Relaxed structures: Fm-3m Rh2P(111) on Cccm SrGa2Te4(010)

6 cells of Rh2P(111) on 1 of SrGa2Te4(010), with [1-21] along [100]; the film is strained by +0.4% and −0.1% in the plane and +0.0% along its normal. The learned potential PET-MAD placed the film on the substrate, for up to three pairs of terminations. DFT then relaxed up to 6 Å on each side of the interface, with the rest of the substrate held and the rest of the film rigid, and the same atoms of each slab alone.

The interface (16 Ga, 24 P, 48 Rh, 8 Sr and 32 Te atoms), relaxed in r2SCAN+rVV10:
128
Lattice="6.7235 0 0 0 11.715 0 0 0 48" pbc="T T F"
Sr 0.004 8.78 6.57
Te 1.479 5.846 6.705
Te 5.245 11.707 6.705
Ga 3.486 0.093 8.675
Te 1.787 2.076 8.696
Te 4.939 3.77 8.687
Ga 3.24 5.758 8.674
Ga 0.092 0.115 8.867
Ga 6.631 5.733 8.866
Te 4.923 7.804 8.904
Te 1.805 9.762 8.903
Te 5.052 0.011 10.811
Te 1.675 5.843 10.809
Sr 3.362 2.929 11.693
Sr 3.362 8.786 11.693
Te 1.757 0 12.584
Te 4.967 5.857 12.584
Ga 6.716 0 14.524
Ga 0.008 5.857 14.524
Te 5.043 2.04 14.613
Te 1.681 3.817 14.613
Te 1.681 7.897 14.613
Te 5.043 9.675 14.613
Ga 3.37 0 14.701
Ga 3.354 5.857 14.701
Te 1.605 0 16.642
Te 5.118 5.857 16.642
Sr 0 2.929 17.533
Sr 0 8.786 17.533
Te 5.118 0 18.424
Te 1.605 5.857 18.424
Ga 3.354 0 20.364
Ga 3.37 5.857 20.364
Ga 0.008 0 20.541
Te 1.681 2.04 20.453
Te 5.043 3.817 20.453
Ga 6.716 5.857 20.541
Te 5.043 7.897 20.453
Te 1.681 9.675 20.453
Te 4.967 0 22.482
Te 1.757 5.857 22.482
Sr 3.362 2.929 23.373
Sr 3.362 8.786 23.373
Te 5.049 5.912 24.328
Te 1.75 11.654 24.277
Te 5.047 1.916 25.954
Te 1.844 3.943 26.219
Ga 0.167 6.005 26.203
Ga 0.011 11.58 26.238
Ga 3.42 11.607 26.33
Ga 3.453 6.018 26.446
Te 1.79 8.017 26.462
Te 5.068 9.618 26.528
Te 1.737 0.127 28.359
Te 5.248 6.042 28.4
Sr 6.542 2.899 28.46
Rh 5.02 8.01 30.408
Rh 1.663 10.031 30.408
Rh 1.736 2.132 30.527
Rh 4.951 4.238 30.526
Rh 1.629 6.096 30.536
Rh 5.033 0.24 30.558
P 0.52 8.053 31.238
P 3.896 9.988 31.225
P 0.527 0.215 31.318
P 3.936 2.195 31.255
P 0.524 4.162 31.278
P 3.828 6.15 31.325
Rh 6.147 2.234 32.019
Rh 2.749 8.102 32.024
Rh 6.127 9.954 32.027
Rh 2.783 0.19 32.091
Rh 2.733 4.124 32.075
Rh 6.117 6.13 32.095
Rh 0.5 0.235 33.632
Rh 3.888 2.184 33.62
Rh 0.496 4.153 33.65
Rh 3.852 6.114 33.641
Rh 0.526 8.058 33.644
Rh 3.895 9.982 33.644
P 2.763 0.234 34.435
P 6.11 2.196 34.427
P 2.743 4.142 34.429
P 6.111 6.104 34.444
P 2.752 8.057 34.43
P 6.117 9.995 34.427
Rh 4.995 0.238 35.221
Rh 1.63 2.188 35.209
Rh 4.977 4.148 35.218
Rh 1.627 6.098 35.227
Rh 4.997 8.044 35.224
Rh 1.635 10.008 35.218
Rh 2.746 0.239 36.808
Rh 6.108 2.191 36.808
Rh 2.746 4.144 36.808
Rh 6.108 6.096 36.808
Rh 2.746 8.049 36.808
Rh 6.108 10.001 36.808
P 4.984 0.241 37.589
P 1.622 2.193 37.589
P 4.984 4.146 37.589
P 1.622 6.098 37.589
P 4.984 8.051 37.589
P 1.622 10.003 37.589
Rh 0.503 0.239 38.379
Rh 3.865 2.191 38.379
Rh 0.503 4.144 38.379
Rh 3.865 6.096 38.379
Rh 0.503 8.049 38.379
Rh 3.865 10.001 38.379
Rh 4.978 0.238 39.942
Rh 1.616 2.19 39.942
Rh 4.978 4.143 39.942
Rh 1.616 6.095 39.942
Rh 4.978 8.048 39.942
Rh 1.616 10 39.942
P 0.493 0.237 40.755
P 3.854 2.19 40.755
P 0.493 4.142 40.755
P 3.854 6.095 40.755
P 0.493 8.047 40.755
P 3.854 10 40.755
Rh 2.734 0.237 41.474
Rh 6.096 2.19 41.474
Rh 2.734 4.142 41.474
Rh 6.096 6.095 41.474
Rh 2.734 8.047 41.474
Rh 6.096 10 41.474

The strained slab of Fm-3m Rh2P(111) alone (24 P and 48 Rh atoms), relaxed in r2SCAN+rVV10:
72
Lattice="6.7235 0 0 0 11.715 0 0 0 24" pbc="T T F"
Rh 5.008 0.236 6.53
Rh 1.645 2.189 6.53
Rh 5.007 4.14 6.53
Rh 1.646 6.094 6.53
Rh 5.008 8.046 6.53
Rh 1.646 9.999 6.53
P 0.524 0.236 7.244
P 3.886 2.189 7.244
P 0.524 4.141 7.244
P 3.886 6.094 7.244
P 0.524 8.046 7.244
P 3.886 9.999 7.244
Rh 2.764 0.237 8.054
Rh 6.126 2.189 8.054
Rh 2.764 4.141 8.054
Rh 6.126 6.094 8.054
Rh 2.764 8.046 8.054
Rh 6.126 9.999 8.054
Rh 0.511 0.237 9.623
Rh 3.872 2.189 9.623
Rh 0.51 4.142 9.623
Rh 3.872 6.094 9.623
Rh 0.511 8.046 9.623
Rh 3.872 9.999 9.623
P 2.75 0.237 10.412
P 6.112 2.19 10.412
P 2.75 4.142 10.412
P 6.112 6.095 10.412
P 2.75 8.047 10.412
P 6.112 9.999 10.412
Rh 4.99 0.237 11.202
Rh 1.628 2.19 11.202
Rh 4.99 4.142 11.202
Rh 1.628 6.095 11.202
Rh 4.99 8.047 11.202
Rh 1.628 9.999 11.202
Rh 2.744 0.238 12.789
Rh 6.106 2.191 12.789
Rh 2.744 4.143 12.789
Rh 6.106 6.096 12.789
Rh 2.744 8.048 12.789
Rh 6.106 10.001 12.789
P 4.982 0.24 13.571
P 1.62 2.193 13.571
P 4.982 4.145 13.571
P 1.62 6.098 13.571
P 4.982 8.05 13.571
P 1.62 10.003 13.571
Rh 0.501 0.238 14.36
Rh 3.863 2.191 14.36
Rh 0.501 4.143 14.36
Rh 3.863 6.096 14.36
Rh 0.501 8.048 14.36
Rh 3.863 10.001 14.36
Rh 4.976 0.237 15.923
Rh 1.614 2.19 15.923
Rh 4.976 4.142 15.923
Rh 1.614 6.095 15.923
Rh 4.976 8.047 15.923
Rh 1.614 10 15.923
P 0.491 0.237 16.736
P 3.853 2.189 16.736
P 0.491 4.142 16.736
P 3.853 6.094 16.736
P 0.491 8.047 16.736
P 3.853 9.999 16.736
Rh 2.732 0.237 17.455
Rh 6.094 2.189 17.455
Rh 2.732 4.141 17.455
Rh 6.094 6.094 17.455
Rh 2.732 8.046 17.455
Rh 6.094 9.999 17.455
